Relaxed point defects in LiNbO2 (P63/mmc)

Each is one defect in a periodic cell, named by the atoms that it adds and removes. Nearby atoms may have rearranged, and its site needn't be the most stable one. Unless it was free, the lattice is the bulk crystal's, which may come from another functional.

One interstitial O atom (Li24Nb24O49, charge -2), loosely relaxed in r2SCAN:
97
Lattice="8.7097 5.0286 0 0 10.0571 0 0 0 10.4366" pbc="T T T"
Li 1.424 2.578 0.009
Li 8.64 5.013 0.007
Li 1.446 7.47 0.005
Li 2.902 9.998 0.007
Li 4.399 12.594 0.006
Li 7.273 12.567 0.05
Li 2.917 5.013 0.052
Li 5.807 5.044 0.05
Li 4.337 7.539 0.052
Li 8.693 10.046 0.052
Li 5.789 10.076 0.052
O 1.424 0.849 0.597
O 1.455 4.195 1.276
O 4.387 4.233 1.299
O 7.256 4.19 1.271
O 2.93 6.653 1.303
O 5.744 6.713 1.297
O 8.323 6.935 1.307
O 1.468 8.804 1.321
O 4.358 9.218 1.284
O 7.221 9.273 1.301
O 5.859 11.74 1.301
O 8.691 11.682 1.295
O 3.253 11.931 1.34
Nb 1.463 10.896 2.426
Nb 7.229 5.89 2.637
Nb 0.005 8.351 2.64
Nb 8.678 8.398 2.641
Nb 2.936 3.37 2.651
Nb 5.827 3.365 2.651
Nb 1.455 5.845 2.651
Nb 4.357 5.868 2.664
Nb 2.903 8.344 2.651
Nb 5.788 8.391 2.654
Nb 4.387 10.919 2.655
Nb 7.257 10.9 2.663
O 0.008 1.672 3.946
O 2.914 1.685 3.965
O 1.452 4.188 3.995
O 4.376 4.202 4.019
O 7.266 4.195 3.989
O 0.003 6.688 4.015
O 2.906 6.687 4.019
O 5.794 6.714 4.02
O 1.452 9.217 3.956
O 4.356 9.221 4
O 7.245 9.23 4.019
O 5.827 11.745 4.019
Li 0.036 0.02 5.12
Li 1.453 2.475 5.125
Li 2.872 10.078 5.128
Li 4.366 2.521 5.194
Li 0.003 5.023 5.211
Li 2.902 5.024 5.215
Li 5.814 5.031 5.212
Li 1.452 7.532 5.191
Li 4.355 7.547 5.214
Li 7.252 7.547 5.19
Li 5.804 10.057 5.214
Li 7.265 12.577 5.211
O 1.453 10.894 6.373
O 2.919 3.377 6.456
O 5.811 3.354 6.485
O 1.451 5.86 6.484
O 4.354 5.867 6.489
O 7.229 5.867 6.452
O 2.918 8.352 6.453
O 5.803 8.383 6.484
O 8.694 8.404 6.453
O 4.386 10.896 6.454
O 7.257 10.893 6.488
O 8.695 13.38 6.453
Nb 8.7 6.708 7.736
Nb 1.452 9.202 7.734
Nb 2.919 11.739 7.737
Nb 1.452 4.186 7.806
Nb 4.36 4.192 7.823
Nb 0.001 6.698 7.823
Nb 2.902 6.697 7.823
Nb 5.804 6.706 7.821
Nb 4.354 9.219 7.806
Nb 7.256 9.22 7.822
Nb 5.813 11.733 7.823
Nb 7.264 14.248 7.805
O 1.456 10.89 8.861
O 0.005 3.335 9.133
O 2.895 3.335 9.136
O 7.274 5.868 9.133
O 0.01 8.394 9.134
O 2.891 8.393 9.134
O 4.337 10.897 9.135
O 1.451 5.858 9.169
O 4.354 5.867 9.178
O 5.799 8.385 9.168
O 7.257 10.893 9.178
O 5.813 13.412 9.167
Li 7.184 7.586 10.431

One interstitial O atom (Li24Nb24O49, charge -4), loosely relaxed in r2SCAN:
97
Lattice="8.7097 5.0286 0 0 10.0571 0 0 0 10.4366" pbc="T T T"
Li 4.339 2.506 0.041
Li 1.412 2.57 0.028
Li 0.001 5.049 0.043
Li 5.728 4.986 0.005
Li 1.511 7.529 0.017
Li 4.357 7.544 0.042
Li 7.26 7.632 0.004
Li 2.939 10.013 0.021
Li 7.183 12.58 0.024
Li 2.891 5.019 0.051
Li 5.806 10.074 0.05
Li 8.677 5.04 0.174
O 6.985 4.113 1.13
O 8.638 6.98 1.137
O 1.463 4.247 1.218
O 4.281 4.164 1.217
O 0.016 6.679 1.186
O 2.955 6.667 1.219
O 5.747 6.744 1.222
O 1.689 9.071 1.158
O 4.412 9.196 1.225
O 7.247 9.298 1.217
O 2.931 11.732 1.161
O 5.765 11.698 1.215
O 0.007 10.057 2.228
Nb 2.879 3.321 2.625
Nb 5.74 3.316 2.599
Nb 0 3.428 2.601
Nb 4.338 5.83 2.623
Nb 1.491 5.877 2.625
Nb 7.11 5.954 2.568
Nb 0.018 8.195 2.599
Nb 2.97 8.337 2.607
Nb 5.834 8.415 2.622
Nb 4.356 10.868 2.625
Nb 7.261 10.924 2.625
Nb 1.637 10.98 2.605
O 1.461 4.215 4.019
O 4.331 4.178 4.024
O 7.199 4.158 3.968
O 2.936 6.693 4.024
O 5.771 6.727 4.01
O 8.708 6.775 3.969
O 1.521 9.177 3.986
O 4.385 9.198 4.017
O 7.26 9.248 4.024
O 5.793 11.716 4.022
O 0.016 6.662 4.063
O 2.95 11.742 4.088
Li 0.002 0.001 5.089
Li 1.432 2.531 5.178
Li 0.004 5.035 5.183
Li 2.899 5.019 5.18
Li 5.802 4.994 5.172
Li 4.363 7.538 5.183
Li 1.479 7.551 5.186
Li 7.286 7.563 5.173
Li 2.911 10.031 5.186
Li 5.81 10.066 5.18
Li 4.354 12.567 5.184
Li 7.233 12.583 5.177
O 2.9 3.357 6.484
O 5.807 3.356 6.478
O 1.454 5.866 6.481
O 4.357 5.865 6.48
O 7.26 5.869 6.475
O 0.007 8.382 6.478
O 2.913 8.374 6.479
O 5.809 8.378 6.48
O 8.706 8.385 6.478
O 1.455 10.895 6.48
O 4.36 10.891 6.483
O 7.258 10.897 6.481
Nb 0.006 1.67 7.825
Nb 1.45 4.192 7.821
Nb 4.356 4.193 7.819
Nb 0.002 6.704 7.826
Nb 2.908 6.694 7.822
Nb 5.813 6.699 7.822
Nb 1.462 9.219 7.827
Nb 4.366 9.217 7.822
Nb 7.254 9.221 7.819
Nb 2.91 11.735 7.826
Nb 5.811 11.736 7.82
Nb 7.273 14.253 7.824
O 5.794 3.348 9.149
O 1.455 0.839 9.169
O 2.9 3.36 9.165
O 1.455 5.865 9.17
O 4.361 5.863 9.168
O 7.257 5.871 9.164
O 0.005 8.381 9.17
O 2.927 8.366 9.156
O 5.811 8.376 9.169
O 8.705 8.398 9.152
O 4.361 10.891 9.167
O 7.254 10.896 9.167

One interstitial O atom (Li24Nb24O49, charge -1, atomic moments summing to 0.8 μB), loosely relaxed in r2SCAN:
97
Lattice="8.7097 5.0286 0 0 10.0571 0 0 0 10.4366" pbc="T T T"
Li 2.911 5.022 0.034
Li 5.804 5.038 0.034
Li 4.346 7.536 0.034
Li 5.798 10.068 0.034
Li 8.697 10.053 0.035
Li 7.265 12.568 0.033
O 1.444 0.845 0.563
O 1.453 4.189 1.288
O 4.382 4.233 1.311
O 7.261 4.193 1.285
O 2.924 6.662 1.308
O 5.759 6.712 1.306
O 4.352 9.222 1.291
O 7.229 9.258 1.309
O 5.854 11.739 1.307
O 8.69 11.69 1.308
O 3.234 1.866 1.365
O 8.37 6.902 1.362
O 1.459 8.837 1.359
Nb 1.452 0.84 2.391
Nb 2.945 3.376 2.654
Nb 5.827 3.364 2.65
Nb 1.453 5.843 2.651
Nb 4.356 5.875 2.662
Nb 7.212 5.891 2.653
Nb 0.002 8.337 2.65
Nb 2.904 8.329 2.653
Nb 5.781 8.392 2.652
Nb 8.669 8.409 2.653
Nb 4.399 10.925 2.654
Nb 7.254 10.896 2.661
O -0.001 1.677 3.92
O 2.908 1.679 3.926
O 1.453 9.217 3.923
O 1.453 4.18 3.988
O 4.374 4.205 4.009
O 7.27 4.196 3.986
O -0.001 6.686 4.007
O 2.904 6.685 4.012
O 5.79 6.715 4.014
O 4.345 9.227 3.988
O 7.24 9.23 4.013
O 5.826 11.745 4.012
Li 0.031 0.017 5.138
Li 1.453 2.479 5.14
Li 2.874 10.076 5.142
Li 4.374 2.527 5.213
Li -0.001 5.023 5.23
Li 2.902 5.025 5.233
Li 5.811 5.032 5.231
Li 1.451 7.519 5.213
Li 4.351 7.547 5.232
Li 7.237 7.555 5.215
Li 5.802 10.059 5.232
Li 7.263 12.574 5.231
O 2.92 3.376 6.45
O 7.23 5.869 6.45
O 2.915 8.352 6.447
O 8.693 8.403 6.447
O 1.452 10.894 6.358
O 8.698 13.381 6.449
O 5.811 3.356 6.483
O 1.449 5.858 6.485
O 4.353 5.867 6.491
O 5.8 8.384 6.484
O 4.384 10.898 6.45
O 7.256 10.893 6.49
Nb -0.001 1.68 7.732
Nb 2.909 1.68 7.733
Nb 1.454 9.209 7.731
Nb 1.45 4.176 7.806
Nb 4.359 4.188 7.825
Nb 2.902 6.704 7.825
Nb 5.807 6.706 7.825
Nb 4.345 9.22 7.805
Nb 7.261 9.215 7.825
Nb 5.811 11.738 7.825
Nb 8.709 11.731 7.825
Nb 7.265 14.247 7.805
O 1.453 10.89 8.858
O 0.007 3.329 9.141
O 2.896 3.33 9.14
O 7.281 5.87 9.137
O 0.015 8.397 9.138
O 2.886 8.396 9.139
O 4.332 10.9 9.138
O 5.813 3.357 9.173
O 1.449 5.855 9.171
O 4.354 5.867 9.182
O 5.797 8.386 9.171
O 7.256 10.892 9.183
Li 1.439 2.592 10.407
Li 8.638 5 10.405
Li 1.445 7.495 10.432
Li 7.215 7.567 10.43
Li 2.94 10.003 10.405
Li 4.385 12.587 10.43

One interstitial O atom (Li24Nb24O49, charge -3, atomic moments summing to 1 μB), loosely relaxed in r2SCAN:
97
Lattice="8.7097 5.0286 0 0 10.0571 0 0 0 10.4366" pbc="T T T"
Li 4.342 2.507 0.037
Li 1.402 2.558 0.026
Li -0.001 5.041 0.035
Li 2.89 5.012 0.046
Li 5.732 4.988 0.006
Li 1.506 7.531 0.015
Li 4.35 7.546 0.038
Li 2.938 10.018 0.02
Li 5.808 10.078 0.043
Li 7.192 12.583 0.016
Li 8.667 5.06 0.164
O 6.991 4.102 1.133
O 8.605 6.99 1.122
O 1.459 4.235 1.225
O 4.281 4.159 1.231
O 0.026 6.678 1.206
O 2.941 6.669 1.241
O 5.738 6.742 1.225
O 1.703 9.066 1.173
O 4.411 9.205 1.244
O 7.244 9.305 1.226
O 2.943 11.717 1.187
O 5.782 11.704 1.23
O 0.012 0.011 2.19
Nb 2.881 3.309 2.628
Nb 5.753 3.322 2.601
Nb 4.333 5.83 2.626
Nb 1.486 5.852 2.627
Nb 7.11 5.953 2.562
Nb 0.032 8.215 2.594
Nb 2.976 8.338 2.615
Nb 5.833 8.41 2.625
Nb 8.704 8.434 2.595
Nb 4.389 10.875 2.631
Nb 7.274 10.92 2.627
Nb 1.641 10.961 2.614
O 0.007 1.733 3.961
O 1.456 4.202 4.011
O 4.332 4.176 4.015
O 0.024 6.665 4.042
O 2.923 6.692 4.014
O 5.77 6.724 4.006
O 1.52 9.177 3.977
O 4.386 9.206 4.011
O 7.263 9.248 4.016
O 5.812 11.725 4.015
O 7.214 14.217 3.953
O 2.968 11.735 4.076
Li 8.707 5.035 5.102
Li 1.434 2.527 5.185
Li 0.006 5.031 5.188
Li 2.901 5.016 5.185
Li 5.806 4.997 5.174
Li 4.365 7.537 5.19
Li 1.477 7.55 5.193
Li 7.289 7.559 5.176
Li 2.915 10.036 5.194
Li 5.817 10.065 5.188
Li 4.36 12.571 5.191
Li 7.241 12.587 5.183
O 2.9 3.356 6.487
O 5.805 3.354 6.48
O 1.454 5.871 6.484
O 4.356 5.867 6.483
O 7.261 5.867 6.479
O 0.002 8.384 6.483
O 2.908 8.379 6.485
O 5.808 8.381 6.483
O 8.708 8.385 6.481
O 1.452 10.894 6.484
O 4.356 10.892 6.488
O 7.256 10.9 6.483
Nb 0.003 1.674 7.824
Nb 2.901 1.677 7.826
Nb 1.45 4.195 7.82
Nb 4.352 4.193 7.818
Nb 7.262 4.192 7.823
Nb 2.906 6.7 7.822
Nb 5.81 6.702 7.82
Nb 1.451 9.221 7.829
Nb 4.359 9.218 7.822
Nb 7.255 9.225 7.817
Nb 5.805 11.734 7.819
Nb 8.706 11.735 7.825
O 5.79 3.347 9.145
O 8.706 8.402 9.144
O 1.451 0.84 9.168
O 2.899 3.358 9.161
O 1.454 5.869 9.165
O 4.359 5.864 9.163
O 7.254 5.87 9.155
O 2.922 8.37 9.153
O 5.81 8.382 9.162
O 4.358 10.893 9.164
O 7.252 10.899 9.162
O 8.709 13.411 9.167
Li 7.24 7.635 10.431

Li in place of one Nb atom (Li25Nb23O48, charge +2), loosely relaxed in r2SCAN:
96
Lattice="8.7097 5.0286 0 0 10.0571 0 0 0 10.4366" pbc="T T T"
Li 4.339 2.509 0.046
Li 0.001 5.011 0.036
Li 2.889 5.02 0.046
Li 5.822 5.037 0.036
Li 4.378 7.538 0.043
Li 1.447 7.56 0.045
Li 5.822 10.04 0.044
Li 2.888 10.067 0.035
Li 7.26 12.589 0.045
O 0 1.676 1.254
O 1.45 4.193 1.261
O 4.351 4.19 1.257
O 7.256 4.192 1.261
O 0 6.709 1.258
O 2.906 6.704 1.26
O 5.807 6.701 1.262
O 1.456 9.219 1.261
O 4.363 9.215 1.26
O 7.262 9.221 1.262
O 2.906 11.731 1.262
O 5.809 11.732 1.26
Nb 0 3.351 2.603
Nb 2.899 3.352 2.603
Nb 5.805 3.352 2.603
Nb 1.453 5.868 2.603
Nb 4.354 5.864 2.605
Nb 7.259 5.867 2.603
Nb 0 8.388 2.603
Nb 2.906 8.38 2.604
Nb 5.814 8.377 2.604
Nb 1.451 10.894 2.602
Nb 4.359 10.894 2.604
Nb 7.26 10.898 2.605
O 1.452 4.193 3.945
O 7.256 4.19 3.945
O 2.903 6.706 3.948
O 5.808 6.701 3.948
O 1.455 9.22 3.945
O 4.36 9.216 3.95
O 7.262 9.22 3.948
O 2.904 11.731 3.944
O 5.806 11.734 3.949
O 0.001 1.676 3.952
O 4.351 4.187 3.952
O 0.002 6.711 3.95
Li 0.001 0.056 5.242
Li 1.403 2.485 5.243
Li 4.342 2.51 5.163
Li 0.002 5.007 5.175
Li 2.895 5.024 5.163
Li 5.826 5.038 5.174
Li 4.377 7.539 5.168
Li 7.306 7.516 5.239
Li 1.448 7.557 5.163
Li 5.821 10.04 5.167
Li 2.888 10.067 5.173
Li 7.259 12.582 5.163
O 2.817 3.306 6.526
O 5.775 3.348 6.504
O 0.004 3.414 6.528
O 7.208 5.834 6.529
O 1.438 5.897 6.503
O 4.333 5.852 6.503
O 5.88 8.338 6.516
O 2.927 8.379 6.502
O 1.51 10.862 6.525
O 4.368 10.873 6.502
O 7.259 10.92 6.502
O 8.707 13.505 6.524
Li 8.693 6.712 7.746
Nb 4.297 4.164 7.823
Nb 7.175 4.212 7.822
Nb 1.39 4.254 7.823
Nb 5.786 6.634 7.823
Nb 2.902 6.71 7.823
Nb 1.53 9.238 7.824
Nb 4.406 9.187 7.823
Nb 7.309 9.272 7.823
Nb 2.926 11.654 7.824
Nb 5.802 11.731 7.823
Nb 8.702 11.796 7.823
O 2.819 3.306 9.122
O 5.774 3.347 9.142
O 0.003 3.415 9.114
O 7.207 5.834 9.112
O 1.438 5.897 9.143
O 4.336 5.853 9.141
O 5.882 8.337 9.129
O 2.929 8.378 9.144
O 1.518 10.858 9.123
O 4.37 10.872 9.144
O 7.26 10.917 9.142
O 8.708 13.503 9.123
Li 0.002 0.069 10.388
Li 1.392 2.479 10.388
Li 7.318 7.509 10.39

Li in place of one Nb atom (Li25Nb23O48, charge -2), loosely relaxed in r2SCAN:
96
Lattice="8.7097 5.0286 0 0 10.0571 0 0 0 10.4366" pbc="T T T"
O 0 1.676 1.258
O 1.454 4.197 1.267
O 4.354 4.189 1.264
O 0.003 6.707 1.265
O 2.904 6.703 1.265
O 5.802 6.701 1.267
O 1.459 9.215 1.269
O 4.358 9.219 1.265
O 7.259 9.225 1.27
O 2.91 11.73 1.268
O 5.808 11.734 1.265
O 7.253 14.243 1.267
Nb 0.004 3.355 2.603
Nb 2.901 3.351 2.605
Nb 5.805 3.352 2.606
Nb 1.451 5.867 2.606
Nb 4.354 5.867 2.606
Nb 7.254 5.863 2.603
Nb 2.905 8.378 2.606
Nb 5.807 8.376 2.605
Nb 1.454 10.895 2.603
Nb 4.357 10.898 2.606
Nb 7.258 10.9 2.606
Nb 8.708 13.414 2.605
O 0.001 1.676 3.942
O 1.453 4.192 3.942
O 4.354 4.189 3.946
O 7.257 4.189 3.942
O 0.003 6.707 3.946
O 2.905 6.703 3.947
O 5.806 6.702 3.942
O 1.455 9.218 3.941
O 4.359 9.219 3.945
O 7.26 9.221 3.94
O 2.906 11.732 3.941
O 5.808 11.734 3.947
Li 4.34 2.513 5.239
Li 2.898 5.015 5.24
Li 4.37 7.54 5.237
Li 1.447 7.557 5.238
Li 5.818 10.047 5.236
Li 7.267 12.583 5.239
Li 1.389 2.482 5.339
Li 5.835 5.048 5.259
Li 8.705 5.098 5.34
Li 7.319 7.507 5.343
Li 8.707 10.023 5.257
Li 2.874 10.074 5.256
O 2.899 3.351 6.463
O 7.21 5.843 6.489
O 1.456 5.874 6.477
O 4.343 5.862 6.466
O -0.001 8.385 6.463
O 2.906 8.375 6.468
O 5.809 8.38 6.468
O 8.706 8.433 6.488
O 1.494 10.87 6.491
O 4.362 10.897 6.471
O 7.257 10.908 6.464
O 5.802 13.402 6.475
Nb 2.871 1.664 7.821
Nb 1.425 4.17 7.822
Nb 4.345 4.185 7.821
Nb 7.262 4.219 7.822
Nb 2.906 6.712 7.822
Nb 5.827 6.694 7.822
Li 8.701 6.708 7.767
Nb 4.356 9.215 7.821
Nb 7.281 9.207 7.822
Nb 1.447 9.251 7.822
Nb 5.807 11.73 7.821
Nb 8.708 11.744 7.822
O 2.898 3.351 9.181
O 7.208 5.841 9.158
O 1.457 5.874 9.167
O 4.342 5.861 9.179
O 0 8.386 9.181
O 2.907 8.375 9.176
O 5.81 8.38 9.176
O 8.706 8.437 9.158
O 1.497 10.868 9.155
O 4.362 10.896 9.172
O 7.257 10.908 9.181
O 5.801 13.401 9.169
Li 1.368 2.47 10.278
Li 8.705 5.123 10.277
Li 7.339 7.495 10.276
Li 4.337 2.511 10.407
Li 2.894 5.012 10.406
Li 5.833 5.047 10.388
Li 4.374 7.538 10.409
Li 1.447 7.561 10.408
Li 5.822 10.044 10.41
Li 8.707 10.025 10.39
Li 2.877 10.072 10.39
Li 7.268 12.588 10.408

Li in place of one Nb atom (Li25Nb23O48, charge -4), relaxed in r2SCAN:
96
Lattice="8.7097 5.0286 0 0 10.0571 0 0 0 10.4366" pbc="T T T"
O 0.002 1.676 1.268
O 1.454 4.201 1.275
O 4.352 4.188 1.27
O 0.001 6.709 1.27
O 2.904 6.705 1.271
O 5.798 6.701 1.275
O 1.46 9.212 1.276
O 4.36 9.216 1.27
O 7.258 9.229 1.275
O 2.914 11.729 1.276
O 5.807 11.733 1.271
O 7.251 14.241 1.275
Nb 2.898 3.351 2.605
Nb 5.803 3.352 2.608
Nb 1.449 5.87 2.608
Nb 4.352 5.864 2.607
Nb 7.257 5.867 2.602
Nb 2.907 8.382 2.608
Nb 5.811 8.379 2.605
Nb 8.709 8.382 2.602
Nb 1.452 10.895 2.602
Nb 4.356 10.891 2.608
Nb 7.259 10.898 2.607
Nb 8.708 13.415 2.605
O 0.001 1.676 3.932
O 1.452 4.194 3.938
O 4.351 4.188 3.943
O 7.255 4.189 3.938
O 0.001 6.711 3.944
O 2.904 6.704 3.945
O 5.804 6.701 3.938
O 1.457 9.217 3.938
O 4.362 9.215 3.944
O 7.26 9.223 3.938
O 2.908 11.731 3.937
O 5.808 11.733 3.945
Li 4.339 2.512 5.276
Li 2.893 5.019 5.276
Li 5.844 5.054 5.297
Li 4.369 7.542 5.277
Li 1.445 7.558 5.276
Li 5.814 10.045 5.277
Li 8.706 10.012 5.298
Li 2.864 10.079 5.299
Li 7.262 12.586 5.276
Li 0.001 0.094 5.389
Li 1.371 2.467 5.389
Li 7.339 7.497 5.387
O 5.797 3.347 6.448
O -0.001 3.379 6.444
O 1.451 5.878 6.447
O 4.345 5.865 6.449
O 7.235 5.854 6.444
O 2.91 8.374 6.445
O 1.476 10.881 6.444
O 4.364 10.892 6.445
O 7.254 10.905 6.448
O 2.919 3.363 6.453
O 5.788 8.392 6.454
O 8.708 13.39 6.453
Li 0.003 1.676 7.646
Nb 2.866 1.681 7.825
Nb 1.437 4.155 7.825
Nb 4.361 4.196 7.824
Nb 7.281 4.222 7.825
Nb 2.903 6.705 7.823
Nb 5.848 6.71 7.825
Nb 1.428 9.25 7.825
Nb 4.345 9.225 7.824
Nb 7.274 9.181 7.825
Nb 5.805 11.733 7.823
Nb 8.709 11.725 7.824
O 5.793 3.344 9.199
O -0.001 3.403 9.207
O 2.917 3.362 9.194
O 7.215 5.842 9.207
O 1.452 5.882 9.2
O 4.34 5.864 9.199
O 2.913 8.371 9.201
O 5.79 8.391 9.193
O 1.497 10.869 9.208
O 4.367 10.891 9.202
O 7.253 10.91 9.199
O 8.708 13.393 9.194
Li 0.001 0.126 10.219
Li 1.343 2.451 10.218
Li 7.366 7.481 10.221
Li 4.333 2.507 10.373
Li 2.885 5.016 10.373
Li 5.835 5.047 10.355
Li 4.375 7.536 10.372
Li 1.447 7.565 10.373
Li 5.823 10.043 10.372
Li 8.707 10.024 10.355
Li 2.874 10.073 10.354
Li 7.26 12.594 10.373

Li in place of one Nb atom (Li25Nb23O48, charge +1, atomic moments summing to 0.9 μB), loosely relaxed in r2SCAN:
96
Lattice="8.7097 5.0286 0 0 10.0571 0 0 0 10.4366" pbc="T T T"
Li 4.338 2.508 0.031
Li 0.003 5.007 0.019
Li 2.886 5.016 0.031
Li 5.823 5.036 0.025
Li 4.371 7.542 0.032
Li 1.446 7.56 0.03
Li 5.816 10.045 0.031
Li 2.887 10.069 0.017
Li 7.264 12.592 0.031
O 1.448 4.191 1.26
O 4.35 4.188 1.256
O 7.254 4.192 1.259
O -0.001 6.711 1.256
O 2.904 6.703 1.258
O 5.804 6.703 1.259
O 8.708 6.704 1.254
O 1.456 9.218 1.26
O 4.362 9.215 1.256
O 7.259 9.222 1.26
O 2.904 11.73 1.261
O 5.807 11.734 1.259
Nb 2.897 3.35 2.603
Nb 5.804 3.354 2.604
Nb 1.449 5.868 2.604
Nb 4.353 5.863 2.605
Nb 7.255 5.867 2.603
Nb 2.905 8.382 2.604
Nb 5.81 8.379 2.604
Nb 8.708 8.382 2.603
Nb 1.453 10.894 2.603
Nb 4.353 10.893 2.604
Nb 7.26 10.899 2.605
Nb 8.708 13.415 2.603
O 1.449 4.191 3.946
O 7.255 4.192 3.948
O 5.806 6.703 3.949
O 1.455 9.219 3.947
O 7.259 9.221 3.948
O 2.903 11.731 3.946
O 5.806 11.735 3.95
O 4.35 4.187 3.951
O 0 6.712 3.952
O 2.903 6.703 3.95
O 8.709 6.704 3.951
O 4.361 9.216 3.952
Li 4.34 2.508 5.176
Li 0.004 5.004 5.19
Li 2.889 5.018 5.176
Li 5.827 5.038 5.184
Li 4.371 7.542 5.176
Li 1.446 7.558 5.178
Li 5.816 10.045 5.178
Li 2.888 10.068 5.189
Li 7.264 12.588 5.176
Li 1.4 2.483 5.262
Li 8.707 5.087 5.252
Li 7.308 7.511 5.258
O 2.867 3.335 6.491
O 5.789 3.348 6.5
O 7.203 5.834 6.524
O 1.444 5.887 6.493
O 4.339 5.859 6.501
O 5.877 8.334 6.515
O 2.93 8.379 6.497
O 8.685 8.438 6.517
O 1.482 10.845 6.521
O 4.367 10.88 6.49
O 7.263 10.922 6.501
O 8.699 13.488 6.513
Li 0.039 1.684 7.77
Nb 1.421 4.208 7.822
Nb 4.314 4.172 7.822
Nb 7.194 4.204 7.823
Nb 5.789 6.635 7.823
Nb 2.894 6.703 7.822
Nb 0.003 6.759 7.822
Nb 1.528 9.247 7.822
Nb 4.405 9.198 7.822
Nb 7.324 9.273 7.822
Nb 2.898 11.697 7.822
Nb 5.796 11.729 7.822
O 5.789 3.346 9.144
O 7.197 5.832 9.122
O 4.339 5.859 9.143
O 5.877 8.334 9.13
O 2.931 8.378 9.147
O 8.685 8.441 9.126
O 1.484 10.843 9.122
O 7.264 10.922 9.142
O 8.7 13.488 9.132
O 2.867 3.335 9.153
O 1.444 5.887 9.151
O 4.367 10.879 9.153
Li 1.392 2.479 10.372
Li 8.706 5.094 10.383
Li 7.313 7.507 10.378

Li in place of one Nb atom (Li25Nb23O48, charge -1, atomic moments summing to 0.9 μB), loosely relaxed in r2SCAN:
96
Lattice="8.7097 5.0286 0 0 10.0571 0 0 0 10.4366" pbc="T T T"
O 0 1.676 1.26
O 1.453 4.194 1.262
O 4.353 4.188 1.259
O 7.255 4.188 1.262
O 0.002 6.708 1.26
O 2.906 6.705 1.26
O 5.804 6.702 1.263
O 1.457 9.216 1.265
O 4.359 9.217 1.258
O 7.259 9.222 1.265
O 2.908 11.731 1.265
O 5.807 11.732 1.259
Nb 1.451 0.837 2.603
Nb 0.002 3.355 2.603
Nb 2.899 3.352 2.604
Nb 5.807 3.353 2.605
Nb 1.452 5.865 2.605
Nb 4.357 5.865 2.605
Nb 7.254 5.864 2.603
Nb 2.906 8.382 2.605
Nb 5.808 8.376 2.604
Nb 4.355 10.894 2.605
Nb 7.259 10.897 2.605
Nb 8.707 13.416 2.604
O 0.001 1.676 3.944
O 1.453 4.192 3.945
O 4.353 4.188 3.949
O 7.256 4.189 3.945
O 0.002 6.708 3.948
O 2.906 6.705 3.948
O 5.806 6.702 3.944
O 1.456 9.217 3.943
O 4.36 9.217 3.95
O 7.259 9.221 3.942
O 2.907 11.732 3.943
O 5.808 11.732 3.949
Li 4.339 2.512 5.217
Li 2.896 5.015 5.219
Li 5.83 5.047 5.233
Li 4.374 7.539 5.219
Li 1.446 7.558 5.217
Li 5.82 10.043 5.219
Li 8.705 10.028 5.231
Li 2.879 10.071 5.231
Li 7.266 12.585 5.219
Li 0.001 0.071 5.31
Li 1.391 2.477 5.31
Li 7.32 7.507 5.312
O 2.881 3.337 6.479
O 0.003 3.405 6.494
O 5.793 3.351 6.482
O 7.214 5.838 6.495
O 1.446 5.878 6.482
O 4.34 5.861 6.479
O 0.002 8.408 6.479
O 2.909 8.379 6.48
O 5.826 8.37 6.483
O 1.505 10.865 6.484
O 4.361 10.891 6.481
O 7.256 10.91 6.477
Nb 1.417 4.192 7.822
Nb 4.332 4.178 7.822
Nb 7.241 4.218 7.822
Nb 2.895 6.709 7.822
Nb 5.815 6.668 7.822
Li 8.682 6.722 7.783
Nb 1.469 9.247 7.822
Nb 4.365 9.212 7.822
Nb 7.297 9.23 7.822
Nb 2.888 11.704 7.822
Nb 5.802 11.738 7.822
Nb 8.708 11.761 7.822
O 0.003 3.406 9.149
O 7.213 5.837 9.149
O 2.881 3.337 9.165
O 5.793 3.35 9.162
O 1.446 5.879 9.162
O 4.34 5.861 9.165
O 0.002 8.408 9.165
O 2.91 8.378 9.164
O 5.826 8.37 9.161
O 1.509 10.862 9.161
O 4.362 10.89 9.163
O 7.256 10.91 9.167
Li 0.002 0.082 10.322
Li 1.382 2.472 10.322
Li 7.33 7.501 10.319
Li 4.336 2.51 10.427
Li 2.893 5.014 10.425
Li 5.829 5.046 10.411
Li 4.376 7.538 10.426
Li 1.446 7.561 10.428
Li 5.823 10.042 10.426
Li 8.705 10.03 10.413
Li 2.881 10.07 10.414
Li 7.266 12.588 10.425
